Relaxed structures: RbYCdN2

In RbYCdN2, one Cd atom in 6 was replaced by Ga or In. All runs used one cell of 30 atoms, in which the atoms and the lattice relaxed.

RbYCdN2 (Pmm2), relaxed in PBEsol (VASP):
{"group": "Pmm2", "cell": {"a": 4.163, "b": 4.165, "c": 6.605}, "sites": [["Cd", "1a", 0, 0, 0], ["N", "1b", 0, 0.5, 0.1506], ["N", "1c", 0.5, 0, 0.8494], ["Rb", "1a", 0, 0, 0.5], ["Y", "1d", 0.5, 0.5, 0]]}

Ga substituting for Cd in RbYCdN2 (Pmm2), 1 in 6, relaxed in PBEsol (VASP):
30
Lattice="-4.1621 -4.1582 -6.6559 4.1621 4.1582 -6.6559 8.3252 -4.1592 0" pbc="T T T"
N 4.163 -2.08 -12.382
Rb 4.2 -4.169 -9.972
Rb 0 0 -9.991
Rb 4.125 0.01 -9.972
N -2.339 -4.157 -7.626
N 2.116 -4.17 -7.628
N 6.221 -4.171 -7.606
N 2.104 0.012 -7.606
N 6.209 0.011 -7.628
N 10.665 -0.003 -7.626
Y 2.112 -6.27 -6.681
Cd 4.166 -4.167 -6.659
Y -2.1 -2.113 -6.658
Y 10.425 -2.046 -6.658
Cd 0 0 -6.667
Cd 4.159 0.007 -6.659
Y 6.213 2.111 -6.681
Cd 0.023 -4.171 -6.633
Y 2.09 -2.082 -6.631
Y 6.235 -2.078 -6.631
Cd 8.302 0.012 -6.633
N 4.16 -6.499 -5.715
N -0.014 -2.115 -5.694
N 8.339 -2.044 -5.694
N 4.165 2.34 -5.715
N 4.163 -2.08 -5.626
Rb 4.149 -4.17 -3.322
Rb 0 0 -3.345
Rb 4.177 0.01 -3.322
Ga 0 0 -0.016

In substituting for Cd in RbYCdN2 (Pmm2), 1 in 6, relaxed in PBEsol (VASP):
30
Lattice="-4.1822 -4.186 -6.6713 4.1822 4.186 -6.6713 8.3643 -4.1858 0" pbc="T T T"
In 0 0 -13.338
N 4.182 -2.093 -12.393
Rb 4.204 -4.185 -10.009
Rb 4.16 -0.001 -10.009
Rb 0 0 -9.948
N -2.173 -4.181 -7.64
N 2.088 -4.179 -7.644
N 6.268 -4.184 -7.637
N 2.097 -0.002 -7.637
N 6.276 -0.007 -7.644
N 10.538 -0.005 -7.64
Y 2.073 -6.258 -6.691
Y 6.281 -6.257 -6.67
Cd -0.014 -4.173 -6.66
Cd 4.178 -4.178 -6.693
Y 2.091 -2.092 -6.65
Y 6.274 -2.093 -6.65
Cd 0 0 -6.668
Cd 4.186 -0.008 -6.693
Cd 8.378 -0.013 -6.66
Y 2.084 2.071 -6.67
Y 6.292 2.072 -6.691
N 4.173 -6.356 -5.71
N -0.014 -2.096 -5.69
N 4.182 -2.093 -5.677
N 8.378 -2.09 -5.69
N 4.192 2.17 -5.71
Rb 0 0 -3.386
Rb 4.163 -4.192 -3.343
Rb 4.201 0.006 -3.343
